Relaxed crystal structures

Si(CN2)2 (P-4), relaxed in r2SCAN+rVV10:
{"group": "P-4", "cell": {"a": 5.083, "c": 4.601}, "sites": [["Si", "1a", 0, 0, 0], ["C", "2g", 0.5, 0, 0.2023], ["N", "4h", 0.2678, 0.052, 0.2135]]}

NaAl(CN2)2 (C2/m), relaxed in r2SCAN+rVV10:
{"group": "C2/m", "cell": {"a": 9.548, "b": 3.129, "c": 6.017, "beta": 102.36}, "sites": [["Al", "2a", 0, 0, 0], ["Na", "2d", 0, 0.5, 0.5], ["N", "4i", 0.61, 0, 0.174], ["N", "4i", 0.1289, 0, 0.7758], ["C", "4i", 0.257, 0, 0.7994]]}

LiAl(CN2)2 (P2/m), relaxed in r2SCAN+rVV10:
{"group": "P2/m", "cell": {"a": 4.994, "b": 3.107, "c": 5.488, "beta": 114.17}, "sites": [["Al", "1a", 0, 0, 0], ["Li", "1f", 0, 0.5, 0.5], ["C", "1e", 0.5, 0.5, 0], ["C", "1g", 0.5, 0, 0.5], ["N", "2n", 0.2375, 0.5, 0.9455], ["N", "2m", 0.2332, 0, 0.3808]]}

LiSc(CN2)2 (P2/m), relaxed in r2SCAN+rVV10:
{"group": "P2/m", "cell": {"a": 4.958, "b": 3.36, "c": 5.584, "beta": 106.72}, "sites": [["Sc", "1a", 0, 0, 0], ["Li", "1f", 0, 0.5, 0.5], ["C", "1e", 0.5, 0.5, 0], ["C", "1g", 0.5, 0, 0.5], ["N", "2n", 0.2455, 0.5, 0.9019], ["N", "2m", 0.2518, 0, 0.378]]}

LiSc(CN2)2 (P2/m), relaxed in PBEsol:
{"group": "P2/m", "cell": {"a": 4.967, "b": 3.359, "c": 5.595, "beta": 106.88}, "sites": [["Sc", "1a", 0, 0, 0], ["Li", "1f", 0, 0.5, 0.5], ["C", "1e", 0.5, 0.5, 0], ["C", "1g", 0.5, 0, 0.5], ["N", "2n", 0.244, 0.5, 0.904], ["N", "2m", 0.2511, 0, 0.3763]]}

LiSc(CN2)2 (C2/m), relaxed in PBEsol:
{"group": "C2/m", "cell": {"a": 9.889, "b": 3.319, "c": 5.633, "beta": 105.08}, "sites": [["Sc", "2a", 0, 0, 0], ["Li", "2d", 0, 0.5, 0.5], ["N", "4i", 0.6215, 0, 0.2094], ["N", "4i", 0.1233, 0, 0.7337], ["C", "4i", 0.2493, 0, 0.7611]]}

NaSc(CN2)2 (P2/m), relaxed in r2SCAN+rVV10:
{"group": "P2/m", "cell": {"a": 5.08, "b": 3.423, "c": 6.046, "beta": 109.86}, "sites": [["Sc", "1a", 0, 0, 0], ["Na", "1f", 0, 0.5, 0.5], ["C", "1e", 0.5, 0.5, 0], ["C", "1g", 0.5, 0, 0.5], ["N", "2n", 0.2442, 0.5, 0.9241], ["N", "2m", 0.2606, 0, 0.3597]]}
